Relaxed surfaces of AlFe2Pt3 (P4/mmm)

Miller indices refer to the conventional cell with roughly a = 2.8 Å, c = 10.8 Å. A slab's termination, or an adsorbate's site, needn't be the most stable one. Unless it was free, the lattice is the bulk crystal's, which may come from another functional.

A (103) slab (10 Al, 20 Fe and 30 Pt atoms), relaxed in r2SCAN:
60
Lattice="2.7757 0 0 0 27.4773 0 0 0 23.1568" pbc="T T F"
Pt 1.388 1.801 7.001
Al 0 4.042 6.991
Pt 1.388 15.54 7.001
Al 0 17.78 6.991
Fe 0 8.566 7.145
Fe 0 22.305 7.145
Pt 1.388 6.229 7.243
Fe 0 13.15 7.151
Pt 1.388 19.967 7.243
Fe 0 26.889 7.151
Pt 1.388 10.876 7.482
Pt 1.388 24.615 7.482
Al 0 1.699 9.094
Al 0 15.437 9.094
Pt 1.388 3.979 9.235
Pt 1.388 17.717 9.235
Fe 0 6.261 9.433
Pt 1.388 8.561 9.358
Pt 1.388 13.198 9.432
Fe 0 20 9.433
Pt 1.388 22.299 9.358
Pt 1.388 26.936 9.432
Fe 0 10.827 9.671
Fe 0 24.565 9.671
Pt 1.388 2.163 11.305
Pt 1.388 15.901 11.305
Fe 0 4.553 11.529
Fe 0 18.291 11.529
Al 0 0 11.578
Pt 1.388 6.869 11.578
Fe 0 9.186 11.628
Al 0 13.739 11.578
Pt 1.388 20.608 11.578
Fe 0 22.925 11.628
Pt 1.388 11.576 11.852
Pt 1.388 25.315 11.852
Fe 0 2.912 13.486
Fe 0 16.651 13.486
Pt 1.388 0.541 13.725
Fe 0 7.477 13.724
Pt 1.388 14.28 13.725
Fe 0 21.216 13.724
Pt 1.388 5.178 13.799
Pt 1.388 18.917 13.799
Pt 1.388 9.76 13.921
Pt 1.388 23.499 13.921
Al 0 12.04 14.063
Al 0 25.779 14.063
Pt 1.388 2.862 15.675
Pt 1.388 16.601 15.675
Pt 1.388 7.51 15.914
Pt 1.388 21.249 15.914
Fe 0 0.589 16.005
Fe 0 5.173 16.012
Fe 0 14.327 16.005
Fe 0 18.911 16.012
Al 0 9.697 16.166
Pt 1.388 11.938 16.155
Al 0 23.436 16.166
Pt 1.388 25.676 16.155

A (102) slab (10 Al, 20 Fe and 30 Pt atoms), relaxed in r2SCAN with the first 22 atoms held:
60
Lattice="2.7757 0 0 0 24.5136 0 0 0 26.22" pbc="T T F"
Al 0 8.485 11.234
Al 0 20.742 11.234
Pt 1.388 6.311 11.686
Pt 1.388 18.568 11.686
Fe 0 3.982 12.059
Fe 0 16.238 12.059
Pt 1.388 1.728 12.471
Pt 1.388 13.985 12.471
Fe 0 11.732 12.883
Fe 0 23.989 12.883
Pt 1.388 9.403 13.257
Pt 1.388 21.659 13.257
Al 0 7.228 13.709
Al 0 19.485 13.709
Pt 1.388 5.054 14.161
Pt 1.388 17.311 14.161
Fe 0 2.724 14.534
Fe 0 14.981 14.534
Pt 1.388 0.471 14.946
Pt 1.388 12.728 14.946
Fe 0 10.475 15.358
Fe 0 22.732 15.358
Fe 0 6.483 7.506
Fe 0 18.739 7.506
Pt 1.388 4.345 7.642
Pt 1.388 16.602 7.642
Fe 0 2.131 7.897
Fe 0 14.387 7.897
Pt 1.388 12.241 8.383
Pt 1.388 24.497 8.383
Al 0 10.121 8.55
Al 0 22.378 8.55
Pt 1.388 8.04 9.063
Pt 1.388 20.297 9.063
Fe 0 5.292 9.656
Fe 0 17.548 9.656
Pt 1.388 2.906 10.002
Pt 1.388 15.163 10.002
Fe 0 0.655 10.518
Fe 0 12.911 10.518
Pt 1.388 10.606 10.766
Pt 1.388 22.863 10.766
Pt 1.388 8.082 15.717
Pt 1.388 20.339 15.717
Al 0 5.892 16.234
Al 0 18.149 16.234
Pt 1.388 3.718 16.582
Pt 1.388 15.975 16.582
Fe 0 1.354 17.088
Fe 0 13.61 17.088
Pt 1.388 11.337 17.386
Pt 1.388 23.594 17.386
Fe 0 9.132 17.732
Fe 0 21.388 17.732
Pt 1.388 6.664 18.201
Pt 1.388 18.921 18.201
Al 0 4.614 18.841
Al 0 16.871 18.841
Pt 1.388 2.53 19.032
Pt 1.388 14.787 19.032

A (001) slab (2 Al, 4 Fe and 6 Pt atoms, net moment 0.1 μB), relaxed in r2SCAN with the first 6 atoms held:
12
Lattice="2.7757 0 0 0 2.7757 0 0 0 34.1675" pbc="T T F"
Fe 0 0 12.486
Pt 1.388 1.388 14.308
Fe 0 0 16.13
Pt 1.388 1.388 18.038
Al 0 0 19.772
Pt 1.388 1.388 21.505
Pt 1.388 1.388 7.215
Al 0 0 8.812
Pt 1.388 1.388 10.599
Fe 0 0 23.412
Pt 1.388 1.388 25.248
Fe 0 0 27.03

A (101) slab (8 Al, 16 Fe and 24 Pt atoms), relaxed in r2SCAN with the first 16 atoms held:
48
Lattice="2.7757 0 0 0 22.5492 0 0 0 24.1272" pbc="T T F"
Pt 1.388 4.954 10.718
Al 0 10.591 10.718
Pt 1.388 16.229 10.718
Al 0 21.866 10.718
Fe 0 2.846 11.615
Pt 1.388 8.569 11.637
Fe 0 14.121 11.615
Pt 1.388 19.844 11.637
Pt 1.388 0.656 12.49
Fe 0 6.378 12.512
Pt 1.388 11.93 12.49
Fe 0 17.653 12.512
Pt 1.388 4.271 13.409
Al 0 9.908 13.409
Pt 1.388 15.545 13.409
Al 0 21.183 13.409
Pt 1.388 2.331 7.038
Pt 1.388 13.606 7.038
Fe 0 7.839 7.505
Fe 0 19.113 7.505
Al 0 0.416 7.774
Al 0 11.691 7.774
Pt 1.388 5.765 8.096
Pt 1.388 17.04 8.096
Pt 1.388 9.741 8.656
Pt 1.388 21.016 8.656
Fe 0 3.591 8.854
Fe 0 14.866 8.854
Pt 1.388 1.362 9.82
Fe 0 7.171 9.841
Pt 1.388 12.637 9.82
Fe 0 18.446 9.841
Fe 0 2.054 14.286
Pt 1.388 7.862 14.307
Fe 0 13.328 14.286
Pt 1.388 19.137 14.307
Fe 0 5.634 15.273
Fe 0 16.908 15.273
Pt 1.388 10.758 15.471
Pt 1.388 22.033 15.471
Pt 1.388 3.459 16.031
Pt 1.388 14.734 16.031
Al 0 8.808 16.353
Al 0 20.083 16.353
Fe 0 1.386 16.622
Fe 0 12.661 16.622
Pt 1.388 6.893 17.089
Pt 1.388 18.168 17.089
